Relaxed point defects in CaSr4O5 (C2/m)

Each is one defect in a periodic cell, named by the atoms that it adds and removes. Nearby atoms may have rearranged, and its site needn't be the most stable one. Unless it was free, the lattice is the bulk crystal's, which may come from another functional.

One O vacancy (Ca5O24Sr20, charge +2), loosely relaxed in r2SCAN:
49
Lattice="1.6229 -5.3946 7.6806 -4.3485 3.5964 7.6807 -5.9714 -8.991 0.0001" pbc="T T T"
O -1.534 -1.824 0.716
Sr -3.23 -3.595 1.524
O -4.852 -8.996 2.212
O -4.908 -5.402 2.231
Sr -6.528 -7.227 3.022
Sr -0.563 -1.793 3.047
O -2.184 -3.595 3.838
O -2.188 -0.002 3.835
Sr -3.813 -9.013 4.605
Sr -3.791 -1.806 4.623
Sr -3.821 -5.391 4.687
O -5.413 -10.804 5.449
O -5.419 -7.169 5.518
O -5.421 -3.622 5.52
Sr -7.138 -5.4 6.033
Sr -7.047 -8.989 6.162
Sr -1.074 -7.178 6.178
Sr -1.06 -3.609 6.152
O -2.787 -9.026 6.946
O -2.791 -1.774 6.949
O -8.748 -7.173 6.959
O -2.878 -5.409 6.988
Ca -4.208 -7.397 7.606
Ca -4.209 -3.405 7.615
Ca -4.374 -10.818 7.662
Ca -4.366 0.022 7.663
Ca -4.341 3.586 7.676
O -5.883 -8.944 8.401
O 0.085 -3.588 8.403
O -5.885 -1.855 8.392
Sr -7.724 -7.316 9.23
Sr -1.66 -5.399 9.175
Sr -7.719 -3.483 9.245
Sr -1.611 -1.815 9.202
O -3.321 -7.185 9.871
O -3.323 -3.615 9.865
O -3.28 -0.009 9.903
Sr -4.879 -8.977 10.689
Sr -4.895 -1.809 10.713
Sr -4.814 -5.401 10.881
O -6.51 -10.797 11.53
O -6.512 -7.173 11.462
O -6.513 -3.643 11.475
Sr -8.179 -8.992 12.328
Sr -2.186 -3.599 12.322
O -3.807 -5.395 13.099
O -3.795 -1.808 13.118
Sr -5.442 -7.221 13.861
O -7.116 -9.026 14.643

One O vacancy (Ca5O24Sr20, charge +1, atomic moments summing to 0.2 μB), relaxed in r2SCAN:
49
Lattice="1.6229 -5.3946 7.6806 -4.3485 3.5964 7.6807 -5.9714 -8.991 0.0001" pbc="T T T"
O -1.539 -1.812 0.716
Sr -3.241 -3.598 1.517
O -4.883 -9 2.225
O -4.905 -5.397 2.234
Sr -6.514 -7.211 3.033
Sr -0.556 -1.801 3.042
O -2.182 -3.602 3.837
O -2.181 -0.002 3.834
Sr -3.809 -9.003 4.614
Sr -3.8 -1.802 4.625
Sr -3.818 -5.4 4.666
O -5.414 -10.797 5.442
O -5.42 -7.192 5.475
O -5.414 -3.609 5.478
Sr -7.103 -5.4 6.085
Sr -7.055 -8.996 6.162
Sr -1.08 -7.186 6.163
Sr -1.069 -3.605 6.154
O -2.798 -9.008 6.948
O -8.767 -7.19 6.953
O -2.827 -5.401 6.963
O -2.801 -1.793 6.95
Ca -4.254 -7.332 7.631
Ca -4.256 -3.471 7.64
Ca -4.364 -10.814 7.669
Ca -4.359 0.013 7.67
Ca -4.344 3.588 7.677
O -5.881 -8.982 8.4
O 0.082 -3.597 8.405
O -5.887 -1.818 8.396
Sr -7.685 -7.274 9.216
Sr -1.651 -5.4 9.18
Sr -7.685 -3.526 9.226
Sr -1.622 -1.81 9.197
O -3.294 -7.197 9.892
O -3.293 -3.604 9.892
O -3.28 -0.011 9.913
Sr -4.883 -8.986 10.708
Sr -4.889 -1.805 10.717
Sr -4.846 -5.399 10.806
O -6.515 -10.796 11.526
O -6.52 -7.187 11.492
O -6.518 -3.619 11.497
Sr -8.167 -8.994 12.326
Sr -2.189 -3.602 12.319
O -3.807 -5.401 13.1
O -3.794 -1.806 13.12
Sr -5.44 -7.214 13.849
O -7.138 -9.009 14.638

One Sr vacancy (Ca5O25Sr19, charge -2), loosely relaxed in r2SCAN:
49
Lattice="1.6229 -5.3946 7.6806 -4.3485 3.5964 7.6807 -5.9714 -8.991 0.0001" pbc="T T T"
O -1.572 -1.805 0.728
Sr -3.263 -3.579 1.508
O -4.898 -8.986 2.249
O -4.875 -5.406 2.239
Sr -6.521 -7.231 3.104
Sr -0.532 -1.738 3.094
O -2.262 0.004 3.647
O -2.141 -3.555 3.824
Sr -3.772 -5.354 4.637
Sr -3.911 -9.006 4.668
Sr -3.728 -1.738 4.692
O -5.284 -10.926 5.393
O -5.284 -7.065 5.391
O -5.435 -3.595 5.464
Sr -1.085 -7.179 6.15
Sr -7.053 -5.528 6.169
Sr -1.073 -3.477 6.156
O -2.813 -8.986 6.946
O -2.792 -5.402 6.923
O -8.934 -7.058 7.021
O -2.953 -1.93 7.02
Ca -4.417 -7.263 7.638
Ca -4.402 -10.743 7.655
Ca 1.605 -5.374 7.68
Ca -4.36 -3.612 7.667
Ca -4.318 0.02 7.665
O -5.907 -5.433 8.408
O 0.08 -3.55 8.394
O -5.938 -1.801 8.435
O -5.805 -9 8.548
Sr -7.596 -7.254 9.113
Sr -1.671 -5.373 9.147
Sr -1.618 -1.758 9.091
Sr -7.632 -3.613 9.192
O -3.27 -7.187 9.926
O -3.297 -3.594 9.926
O -3.277 -0.004 9.877
Sr -4.896 -5.412 10.72
Sr -4.854 -1.8 10.716
Sr -4.839 -8.997 10.754
O -6.499 -10.824 11.517
O -6.508 -7.197 11.528
O -6.501 -3.599 11.505
Sr -8.123 -9.03 12.302
Sr -2.119 -3.637 12.347
O -3.788 -5.399 13.129
O -3.823 -1.792 13.108
Sr -5.437 -7.205 13.86
O -7.122 -9.004 14.626

One Sr vacancy (Ca5O25Sr19, charge -1, atomic moments summing to 0.9 μB), relaxed in r2SCAN:
49
Lattice="1.6229 -5.3946 7.6806 -4.3485 3.5964 7.6807 -5.9714 -8.991 0.0001" pbc="T T T"
O -1.569 -1.801 0.728
Sr -3.257 -3.577 1.512
O -4.882 -5.401 2.24
O -4.907 -8.989 2.257
Sr -6.513 -7.214 3.093
Sr -0.534 -1.764 3.071
O -2.259 0.003 3.645
O -2.152 -3.562 3.839
Sr -3.769 -5.366 4.628
Sr -3.884 -8.995 4.667
Sr -3.741 -1.744 4.696
O -5.277 -10.921 5.394
O -5.289 -7.067 5.39
O -5.433 -3.599 5.442
Sr -1.081 -7.188 6.15
Sr -7.059 -5.515 6.175
Sr -1.071 -3.483 6.153
O -2.795 -5.393 6.932
O -2.812 -8.991 6.953
O -8.932 -7.055 7.02
O -2.955 -1.941 7.023
Ca -4.389 -7.239 7.633
Ca -4.373 -10.768 7.66
Ca 1.599 -5.367 7.68
Ca -4.379 -3.613 7.681
Ca -4.313 0.014 7.667
O -5.907 -5.435 8.404
O 0.077 -3.55 8.397
O -5.938 -1.802 8.425
O -5.784 -8.991 8.534
Sr -7.611 -7.237 9.119
Sr -1.669 -5.378 9.141
Sr -1.629 -1.764 9.096
Sr -7.626 -3.615 9.195
O -3.276 -7.193 9.924
O -3.29 -3.593 9.924
O -3.27 0.001 9.885
Sr -4.897 -5.412 10.721
Sr -4.859 -1.794 10.711
Sr -4.847 -9 10.773
O -6.509 -10.82 11.514
O -6.515 -7.203 11.515
O -6.501 -3.597 11.508
Sr -8.118 -9.037 12.305
Sr -2.137 -3.631 12.354
O -3.79 -5.398 13.13
O -3.824 -1.791 13.109
Sr -5.443 -7.202 13.852
O -7.128 -8.998 14.631

One Ca vacancy (Ca4O25Sr20, charge -2), relaxed in r2SCAN:
49
Lattice="1.6229 -5.3946 7.6806 -4.3485 3.5964 7.6807 -5.9714 -8.991 0.0001" pbc="T T T"
O -1.69 -2.002 0.789
Sr -3.298 -3.639 1.528
O -4.932 -5.433 2.257
O -4.795 -8.993 2.509
Sr -6.515 -7.238 2.982
Sr -0.53 -1.771 2.96
O -2.178 -0.009 3.808
O -2.199 -3.585 3.862
Sr -3.814 -5.415 4.65
Sr -3.793 -1.792 4.632
Sr -3.772 -8.998 4.693
O -5.407 -3.607 5.427
O -5.389 -10.834 5.474
O -5.413 -7.174 5.478
Sr -7.012 -9.032 6.148
Sr -1.011 -7.135 6.196
Sr -7.123 -5.401 6.196
Sr -1.022 -3.636 6.189
O -8.622 -7.396 6.876
O -2.818 -1.825 6.938
O -2.801 -8.946 6.992
O -2.791 -5.4 6.954
Ca -4.359 -10.853 7.693
Ca -4.352 -7.2 7.69
Ca -4.347 -3.585 7.668
Ca -4.341 0.066 7.662
O -5.881 -8.958 8.419
O -5.907 -5.384 8.405
O -5.897 -1.839 8.367
O -0.076 -3.388 8.482
Sr -7.675 -7.15 9.17
Sr -1.578 -5.382 9.164
Sr -7.689 -3.648 9.162
Sr -1.687 -1.752 9.209
O -3.289 -7.179 9.931
O -3.286 -3.609 9.882
O -3.31 0.049 9.884
Sr -4.908 -8.99 10.726
Sr -4.881 -5.372 10.707
Sr -4.929 -1.786 10.667
O -6.521 -10.777 11.55
O -6.5 -7.197 11.499
O -6.523 -3.596 11.519
Sr -8.169 -9.014 12.397
Sr -2.184 -3.549 12.376
O -3.903 -1.792 12.849
O -3.769 -5.352 13.102
Sr -5.399 -7.148 13.832
O -7.008 -8.782 14.569

One Ca vacancy (Ca4O25Sr20, charge -1, atomic moments summing to 0.9 μB), relaxed in r2SCAN:
49
Lattice="1.6229 -5.3946 7.6806 -4.3485 3.5964 7.6807 -5.9714 -8.991 0.0001" pbc="T T T"
O -1.682 -2.001 0.784
Sr -3.302 -3.632 1.53
O -4.925 -5.425 2.246
O -4.791 -8.993 2.504
Sr -6.509 -7.224 3.004
Sr -0.536 -1.776 2.967
O -2.176 -7.187 3.84
O -2.173 -0.002 3.811
O -2.19 -3.589 3.852
Sr -3.791 -1.796 4.63
Sr -3.77 -8.993 4.696
Sr -3.821 -5.41 4.651
O -5.412 -3.603 5.433
O -5.395 -10.824 5.47
O -5.42 -7.178 5.472
Sr -7.014 -9.037 6.15
Sr -1.024 -7.145 6.191
Sr -7.108 -5.395 6.187
Sr -1.045 -3.625 6.18
O -8.632 -7.394 6.881
O -2.818 -1.824 6.942
O -2.801 -8.949 6.983
O -2.787 -5.397 6.952
Ca -4.356 -10.829 7.697
Ca -4.354 -7.189 7.692
Ca -4.344 -3.595 7.667
Ca -4.343 0.043 7.661
O -5.881 -8.961 8.416
O -5.911 -5.388 8.404
O -5.899 -1.835 8.376
O -0.067 -3.391 8.478
Sr -7.652 -7.158 9.178
Sr -1.59 -5.392 9.169
Sr -7.673 -3.643 9.168
Sr -1.686 -1.749 9.208
O -3.288 -7.18 9.928
O -3.277 -3.61 9.887
O -3.302 0.042 9.889
Sr -4.905 -8.993 10.728
Sr -4.886 -5.373 10.708
Sr -4.923 -1.792 10.661
O -6.528 -10.781 11.546
O -6.509 -7.201 11.506
Sr -8.165 -9.011 12.393
Sr -2.19 -3.558 12.355
O -3.91 -1.792 12.855
O -3.77 -5.361 13.11
Sr -5.396 -7.15 13.829
O -7.015 -8.784 14.575

One interstitial O atom (Ca5O26Sr20, charge -2), loosely relaxed in r2SCAN:
51
Lattice="1.6229 -5.3946 7.6806 -4.3485 3.5964 7.6807 -5.9714 -8.991 0.0001" pbc="T T T"
O -1.566 -1.82 0.736
Sr -3.252 -3.624 1.531
O -4.925 -5.374 2.266
O -5.02 -8.997 2.678
Sr -6.505 -7.187 3.083
Sr -0.543 -1.824 3.059
O -2.198 -0.014 3.783
O -2.18 -3.638 3.865
Sr -3.81 -5.423 4.623
Sr -3.783 -9.022 4.694
Sr -3.782 -1.783 4.657
O -5.456 -10.845 5.441
O -5.376 -3.563 5.415
O -5.379 -7.194 5.498
Sr -7.005 -9.035 6.13
Sr -1.072 -7.202 6.163
Sr -6.974 -5.373 6.155
Sr -1.078 -3.609 6.174
O -2.854 1.267 6.777
O -2.733 -5.407 6.915
O -2.757 -8.877 7.013
O -2.772 -1.915 6.966
Ca -4.363 -10.733 7.684
Ca -4.318 -7.172 7.687
Ca 1.518 -5.396 7.683
Ca -4.313 -3.617 7.675
Ca -4.348 -0.071 7.671
O -8.361 -5.392 7.891
O -5.887 -8.969 8.404
O -5.597 -5.382 8.399
O 0.061 -3.589 8.444
O -5.884 -1.831 8.413
Sr -7.679 -7.165 9.115
Sr -7.684 -3.638 9.141
Sr -1.65 -5.404 9.198
Sr -1.629 -1.773 9.201
O -3.242 -3.58 9.911
O -3.312 -0.031 9.906
O -3.228 -7.21 9.965
Sr -4.894 -8.962 10.71
Sr -4.879 -5.389 10.704
Sr -4.879 -1.824 10.717
O -6.522 -10.762 11.528
O -6.49 -7.168 11.468
O -6.501 -3.602 11.536
Sr -8.149 -8.96 12.322
Sr -2.175 -3.606 12.339
O -3.812 -5.384 13.067
O -3.787 -1.801 13.124
Sr -5.39 -7.149 13.826
O -7.211 -8.463 14.457

One interstitial O atom (Ca5O26Sr20, charge -1, atomic moments summing to 0.9 μB), loosely relaxed in r2SCAN:
51
Lattice="1.6229 -5.3946 7.6806 -4.3485 3.5964 7.6807 -5.9714 -8.991 0.0001" pbc="T T T"
O -1.594 -1.844 0.765
Sr -3.259 -3.634 1.524
O -4.909 -5.396 2.275
O -4.963 -9.012 2.462
Sr -6.503 -7.204 3.054
Sr -0.529 -1.835 3.08
O -2.172 0.006 3.832
O -2.169 -3.624 3.852
Sr -3.783 -9.037 4.643
Sr -3.752 -5.42 4.59
Sr -3.769 -1.774 4.655
O -5.34 -7.237 5.448
O -5.342 -3.538 5.416
O -5.414 -10.842 5.459
Sr -6.792 -5.386 6.025
Sr -6.994 -9.047 6.148
Sr -1.106 -7.217 6.169
Sr -1.108 -3.595 6.172
O -2.772 -5.402 6.95
O -2.787 1.309 6.944
O -2.79 -8.911 6.991
O -2.785 -1.886 6.984
O -8.561 -5.37 7.397
Ca -4.35 -10.71 7.701
Ca -4.318 -7.183 7.694
Ca -4.313 -3.6 7.695
Ca -4.347 -0.094 7.708
Ca 1.308 -5.407 7.757
O -5.878 -8.962 8.409
O -5.736 -5.384 8.392
O 0.023 -3.571 8.447
O -5.88 -1.838 8.427
Sr -7.677 -7.113 9.086
Sr -7.683 -3.691 9.081
Sr -1.685 -5.394 9.25
Sr -1.636 -1.75 9.236
O -3.246 -3.583 9.948
O -3.25 -7.199 9.95
O -3.29 -0.009 9.955
Sr -4.898 -8.946 10.693
Sr -4.886 -5.38 10.713
Sr -4.865 -1.83 10.736
O -6.479 -10.773 11.529
O -6.491 -7.185 11.496
O -6.508 -3.611 11.518
Sr -8.109 -9.003 12.403
Sr -2.131 -3.563 12.444
O -3.777 -5.363 13.103
O -3.832 -1.805 13.171
Sr -5.369 -7.13 13.827
O -7.129 -8.506 14.606

One interstitial Sr atom (Ca5O25Sr21, charge +2), loosely relaxed in r2SCAN:
51
Lattice="1.6229 -5.3946 7.6806 -4.3485 3.5964 7.6807 -5.9714 -8.991 0.0001" pbc="T T T"
O -1.787 -1.803 0.808
Sr -3.271 -3.629 1.534
O -4.907 -8.989 2.268
O -4.891 -5.429 2.265
Sr -6.521 -7.179 3.083
Sr -0.716 -1.788 3.477
O -2.191 -3.62 3.886
O -2.202 0.009 3.914
Sr -3.79 -8.979 4.646
Sr -3.864 -1.845 4.602
Sr -3.795 -5.432 4.656
O -5.413 -10.805 5.51
O -5.391 -7.208 5.45
O -5.392 -3.585 5.469
Sr -7.021 -8.955 6.233
Sr -1.081 -7.204 6.192
Sr -6.996 -5.368 6.153
Sr -1.187 -3.617 6.215
O -8.544 -7.135 6.829
O -2.791 -1.881 6.944
O -2.796 -8.98 6.962
O -2.785 -5.417 6.982
Ca -4.445 -13.805 7.444
Ca -4.459 -0.577 7.509
Ca -4.333 -10.657 7.698
Ca -4.23 -7.189 7.675
Ca -4.339 -3.739 7.7
O -5.819 -8.977 8.441
O -5.812 -5.385 8.433
O 0.051 -3.509 8.427
O -5.923 -1.919 8.424
Sr -3.896 1.816 8.632
Sr -1.649 -5.388 9.25
Sr -7.6 -3.603 9.223
Sr -1.616 -1.802 9.229
Sr -7.136 -7.155 9.27
O -3.282 -7.199 9.95
O -3.294 -0.009 9.896
O -3.261 -3.57 9.951
Sr -4.806 -9.042 10.771
Sr -4.806 -5.344 10.795
Sr -4.892 -1.82 10.758
O -6.517 -10.748 11.531
O -6.462 -7.188 11.546
O -6.502 -3.611 11.535
Sr -8.147 -8.94 12.225
Sr -2.154 -3.559 12.337
O -3.788 -1.741 13.144
O -3.764 -5.418 13.184
Sr -5.5 -7.212 13.834
O -7.141 -8.889 14.599

One interstitial Ca atom (Ca6O25Sr20, charge +2), loosely relaxed in r2SCAN:
51
Lattice="1.6229 -5.3946 7.6806 -4.3485 3.5964 7.6807 -5.9714 -8.991 0.0001" pbc="T T T"
O -1.624 -1.797 0.787
Sr -3.25 -3.618 1.531
O -4.918 -9.041 2.228
O -4.879 -5.423 2.259
Sr -6.508 -7.187 3.075
Sr -0.718 -1.784 3.45
O -2.197 -3.615 3.885
O -2.202 0.016 3.919
Sr -3.872 -1.842 4.614
Sr -3.795 -8.97 4.656
Sr -3.793 -5.439 4.655
O -5.424 -10.783 5.502
O -5.417 -7.206 5.457
O -5.397 -3.612 5.474
Sr -7.051 -8.951 6.249
Sr -1.068 -7.196 6.19
Sr -7.032 -5.375 6.165
Sr -1.174 -3.606 6.219
O -8.659 -7.144 6.938
O -2.809 -1.862 6.946
O -2.779 -8.98 6.961
O -2.775 -5.419 6.986
Ca -4.443 -13.906 7.469
Ca -4.455 -0.48 7.515
Ca -4.338 -10.678 7.699
Ca -4.232 -7.196 7.678
Ca -4.34 -3.712 7.705
O -5.828 -8.98 8.444
O -5.82 -5.389 8.427
O 0.063 -3.525 8.423
O -5.913 -1.893 8.414
Ca -3.853 1.809 8.716
Sr -1.632 -5.39 9.242
Sr -7.601 -3.605 9.215
Sr -1.62 -1.801 9.217
Sr -7.153 -7.163 9.274
O -3.257 -7.203 9.937
O -3.299 0.045 9.867
O -3.247 -3.568 9.962
Sr -4.897 -1.806 10.747
Sr -4.806 -9.04 10.775
Sr -4.8 -5.353 10.782
O -6.521 -10.769 11.527
O -6.471 -7.184 11.546
O -6.493 -3.613 11.529
Sr -8.147 -8.944 12.242
Sr -2.164 -3.569 12.358
O -3.796 -1.732 13.122
O -3.785 -5.424 13.162
Sr -5.492 -7.231 13.834
O -7.165 -8.912 14.605

O in place of one Sr atom (Ca5O26Sr19, charge -2), loosely relaxed in r2SCAN:
50
Lattice="1.6229 -5.3946 7.6806 -4.3485 3.5964 7.6807 -5.9714 -8.991 0.0001" pbc="T T T"
O -1.563 -1.807 0.705
Sr -3.22 -3.586 1.497
O -4.88 -8.988 2.234
O -4.833 -5.428 2.223
Sr -0.507 -1.765 3.044
Sr -6.492 -7.248 3.127
O -2.223 -0.032 3.586
O -2.114 -3.576 3.806
Sr -3.867 -9.027 4.646
Sr -3.735 -5.373 4.614
Sr -3.673 -1.743 4.68
O -5.263 -10.932 5.368
O -5.219 -7.083 5.359
O -5.425 -3.643 5.464
Sr -1.058 -7.2 6.139
Sr -1.058 -3.477 6.121
Sr -7.01 -5.586 6.151
O -8.207 -7.975 6.641
O -2.775 -9.017 6.933
O -2.774 -5.433 6.904
O -2.937 -2.035 7.014
O -9.083 -6.864 7.102
Ca -4.371 -10.743 7.643
Ca -4.377 -7.297 7.608
Ca -4.254 -0.064 7.634
Ca -4.442 -14.24 7.714
Ca -4.358 -3.67 7.656
O -5.889 -5.481 8.393
O 0.092 -3.556 8.383
O -5.9 -1.815 8.404
O -5.736 -9.034 8.566
Sr -7.542 -7.298 9.09
Sr -1.668 -5.406 9.128
Sr -1.58 -1.771 9.061
Sr -7.598 -3.638 9.181
O -3.241 -0.021 9.845
O -3.249 -7.217 9.933
O -3.266 -3.622 9.944
Sr -4.876 -5.441 10.713
Sr -4.822 -1.815 10.698
Sr -4.799 -9.038 10.766
O -6.485 -10.858 11.528
O -6.489 -7.229 11.489
O -6.46 -3.616 11.483
Sr -8.098 -9.054 12.296
Sr -2.091 -3.679 12.312
O -3.758 -5.427 13.126
O -3.81 -1.794 13.104
Sr -5.421 -7.242 13.837
O -7.123 -9.01 14.628

O in place of one Sr atom (Ca5O26Sr19, charge -4), loosely relaxed in r2SCAN:
50
Lattice="1.6229 -5.3946 7.6806 -4.3485 3.5964 7.6807 -5.9714 -8.991 0.0001" pbc="T T T"
O -1.571 -1.725 0.726
Sr -3.279 -3.522 1.572
O -4.916 -8.935 2.273
O -4.815 -5.365 2.261
Sr -6.539 -7.143 3.065
Sr -0.521 -1.698 3.102
O -2.195 0.036 3.563
O -2.056 -3.57 3.771
Sr -3.884 -8.992 4.618
Sr -3.704 -5.284 4.66
Sr -3.497 -1.609 5.043
O -5.241 -10.923 5.332
O -5.26 -7.033 5.32
O -5.389 -3.518 5.437
Sr -0.843 -3.657 6.022
Sr -1.076 -7.212 6.13
Sr -6.909 -5.363 6.103
O -2.678 -0.093 6.85
O -2.767 -9.002 6.927
O -2.81 -5.701 6.918
O -2.736 -2.812 6.906
O -8.763 -6.378 7.02
Ca -4.346 -10.714 7.6
Ca -4.367 -7.282 7.608
Ca -4.382 -14.19 7.743
Ca -4.417 -3.792 7.724
Ca -4.556 0.058 7.82
O 0.116 -3.459 8.349
O -5.911 -5.494 8.422
O -5.908 -1.815 8.421
O -5.72 -9.005 8.508
Sr -1.725 -1.595 8.624
Sr -7.653 -7.372 8.816
Sr -1.703 -5.266 9.123
Sr -7.623 -3.629 9.182
O -3.274 -7.176 9.841
O -3.4 -3.65 9.853
O -3.326 0.002 9.934
Sr -4.824 -8.957 10.723
Sr -4.846 -5.465 10.739
Sr -4.778 -1.873 10.707
O -6.494 -7.209 11.518
O -6.49 -3.607 11.486
O -6.404 -10.78 11.561
Sr -8.052 -9.07 12.219
Sr -1.883 -3.771 12.684
O -3.731 -1.913 13.062
O -3.842 -5.403 13.154
Sr -5.431 -7.189 13.834
O -7.138 -8.787 14.644

O in place of one Sr atom (Ca5O26Sr19, charge -1, atomic moments summing to 0.9 μB), loosely relaxed in r2SCAN:
50
Lattice="1.6229 -5.3946 7.6806 -4.3485 3.5964 7.6807 -5.9714 -8.991 0.0001" pbc="T T T"
O -1.535 -1.809 0.705
Sr -3.236 -3.594 1.501
O -4.883 -9.003 2.221
O -4.849 -5.424 2.23
Sr -0.495 -1.777 3.049
Sr -6.492 -7.238 3.11
O -2.243 -0.017 3.59
O -2.116 -3.58 3.813
Sr -3.722 -5.377 4.608
Sr -3.871 -9.025 4.66
Sr -3.696 -1.752 4.677
O -5.25 -10.945 5.366
O -5.231 -7.068 5.379
O -5.412 -3.632 5.445
Sr -1.056 -7.202 6.14
Sr -6.98 -5.517 6.146
Sr -1.046 -3.476 6.12
O -8.182 -8 6.631
O -2.777 -9.016 6.936
O -2.785 -5.435 6.923
O -2.95 -2.019 7.015
O -9.028 -6.916 7.061
Ca -4.361 -10.753 7.635
Ca -4.372 -7.28 7.625
Ca -4.311 -0.111 7.649
Ca -4.441 -14.247 7.711
Ca -4.36 -3.672 7.672
O -5.893 -5.463 8.395
O 0.093 -3.562 8.382
O -5.899 -1.815 8.403
O -5.754 -9.021 8.563
Sr -1.665 -5.407 9.118
Sr -1.589 -1.764 9.07
Sr -7.526 -7.281 9.151
Sr -7.607 -3.628 9.189
O -3.247 -0.019 9.84
O -3.243 -7.213 9.922
O -3.261 -3.62 9.94
Sr -4.872 -5.444 10.71
Sr -4.832 -1.816 10.699
Sr -4.802 -9.026 10.758
O -6.477 -10.86 11.53
O -6.494 -7.224 11.494
O -6.463 -3.617 11.49
Sr -8.095 -9.062 12.295
Sr -2.129 -3.665 12.259
O -3.758 -5.422 13.124
O -3.79 -1.811 13.108
Sr -5.425 -7.235 13.835
O -7.119 -9.032 14.629

O in place of one Sr atom (Ca5O26Sr19, charge -3, atomic moments summing to 0.9 μB), loosely relaxed in r2SCAN:
50
Lattice="1.6229 -5.3946 7.6806 -4.3485 3.5964 7.6807 -5.9714 -8.991 0.0001" pbc="T T T"
O -1.557 -1.765 0.71
Sr -3.254 -3.535 1.54
O -4.819 -5.388 2.24
O -4.889 -8.96 2.251
Sr -6.512 -7.178 3.076
Sr -0.516 -1.714 3.093
O -2.201 0.033 3.542
O -2.105 -3.549 3.809
Sr -3.879 -8.993 4.637
Sr -3.741 -5.316 4.632
Sr -3.564 -1.624 4.861
O -5.228 -10.935 5.346
O -5.256 -7.037 5.346
O -5.421 -3.58 5.465
Sr -1.082 -7.196 6.134
Sr -7.005 -5.468 6.135
Sr -0.961 -3.547 6.089
O -2.448 -0.142 6.78
O -2.771 -8.996 6.929
O -2.798 -5.542 6.909
O -8.888 -6.723 6.994
O -2.841 -2.435 6.993
Ca -4.36 -10.723 7.618
Ca -4.364 -7.272 7.605
Ca -4.36 -14.261 7.696
Ca -4.393 -3.734 7.694
Ca -4.425 0.08 7.729
O -5.904 -5.465 8.402
O 0.113 -3.511 8.362
O -5.906 -1.783 8.415
O -5.69 -8.99 8.555
Sr -7.597 -7.335 8.941
Sr -1.622 -1.658 8.898
Sr -1.681 -5.332 9.127
Sr -7.611 -3.622 9.189
O -3.251 -7.171 9.902
O -3.322 -3.626 9.928
O -3.303 0.016 9.911
Sr -4.868 -5.445 10.73
Sr -4.804 -1.822 10.694
Sr -4.798 -8.975 10.754
O -6.461 -10.807 11.513
O -6.491 -7.205 11.511
O -6.482 -3.592 11.487
Sr -8.076 -9.047 12.245
Sr -2.019 -3.696 12.431
O -3.817 -5.397 13.13
O -3.791 -1.83 13.071
Sr -5.422 -7.197 13.843
O -7.113 -8.909 14.628

O in place of one Ca atom (Ca4O26Sr20, charge -2), loosely relaxed in r2SCAN:
50
Lattice="1.6229 -5.3946 7.6806 -4.3485 3.5964 7.6807 -5.9714 -8.991 0.0001" pbc="T T T"
O -1.702 -2.052 0.856
Sr -3.331 -3.646 1.55
O -4.937 -5.448 2.292
O -4.803 -9.013 2.538
Sr -6.512 -7.248 3.026
Sr -0.534 -1.793 3.004
O -2.185 -0.006 3.849
O -2.207 -3.598 3.886
Sr -3.771 -9.003 4.719
Sr -3.8 -5.436 4.671
Sr -3.788 -1.797 4.666
O -5.398 -3.624 5.445
O -5.379 -10.864 5.508
O -5.414 -7.181 5.514
Sr -6.995 -9.058 6.186
Sr -1.01 -7.14 6.248
Sr -7.124 -5.412 6.239
Sr -1.013 -3.645 6.25
O -8.579 -7.437 6.919
O -2.779 -8.914 7.005
O -2.771 -5.407 6.976
O -2.787 -1.871 6.954
Ca -4.367 -10.872 7.741
Ca -4.349 -7.206 7.719
Ca -4.343 -3.606 7.669
Ca -4.337 0.11 7.684
O -5.908 -1.866 8.34
O -5.864 -8.965 8.449
O -5.906 -5.399 8.435
O -0.08 -3.362 8.557
Sr -7.67 -7.174 9.208
Sr -1.561 -5.383 9.193
Sr -7.71 -3.673 9.183
Sr -1.698 -1.755 9.25
O -3.3 -3.613 9.884
O -3.335 0.041 9.879
O -3.289 -7.19 9.961
Sr -5.005 -1.79 10.54
Sr -4.866 -5.377 10.728
Sr -4.917 -9.003 10.759
O -6.513 -7.215 11.529
O -6.519 -3.612 11.521
O -6.532 -10.784 11.601
Sr -2.164 -3.561 12.428
Sr -8.14 -9.024 12.475
O -4.015 -1.79 12.592
O -3.763 -5.33 13.128
Sr -5.389 -7.147 13.844
O -3.419 -1.829 13.955
O -6.981 -8.742 14.614

O in place of one Ca atom (Ca4O26Sr20, charge -4), loosely relaxed in r2SCAN:
50
Lattice="1.6229 -5.3946 7.6806 -4.3485 3.5964 7.6807 -5.9714 -8.991 0.0001" pbc="T T T"
O -1.557 -2.846 0.661
Sr -3.402 -3.74 1.593
O -4.929 -5.51 2.265
O -4.694 -9.011 2.478
Sr -6.584 -7.417 2.531
Sr -0.626 -1.646 2.483
O -2.238 -3.613 3.835
O -2.201 -0.003 3.836
Sr -3.718 -1.86 4.629
Sr -3.741 -8.946 4.669
Sr -3.768 -5.463 4.663
O -5.391 -3.622 5.405
O -5.279 -10.781 5.497
O -5.364 -7.186 5.53
Sr -6.933 -9.065 6.076
Sr -7.084 -5.403 6.136
Sr -0.834 -3.714 6.403
Sr -0.73 -6.965 6.543
O -8.556 -7.416 6.849
O -2.763 -1.907 6.922
O -2.778 -8.897 6.998
O -2.827 -5.401 6.991
Ca -4.13 -0.107 7.55
Ca -4.27 -10.672 7.622
Ca -4.355 -3.627 7.65
Ca -4.351 -7.184 7.676
O -5.967 -11.778 8.381
O -5.853 -8.788 8.432
O 0.132 -5.516 8.383
O -5.862 -5.401 8.396
O -5.883 -2.126 8.367
Sr -7.602 -7.131 9.148
Sr -7.651 -3.66 9.126
Sr -1.899 -5.349 9.32
Sr -1.727 -1.651 9.256
O -3.311 -3.497 9.925
O -3.253 0.134 9.856
O -3.293 -7.244 9.969
Sr -4.95 -1.679 10.645
Sr -4.903 -9.039 10.73
Sr -4.914 -5.309 10.791
O -6.532 -10.751 11.539
O -6.431 -7.162 11.522
O -6.515 -3.567 11.465
Sr -8.157 -8.929 12.357
Sr -2.142 -3.509 12.373
O -3.811 -1.75 12.767
O -3.665 -5.368 13.021
Sr -5.331 -7.056 13.899
O -6.952 -8.745 14.519
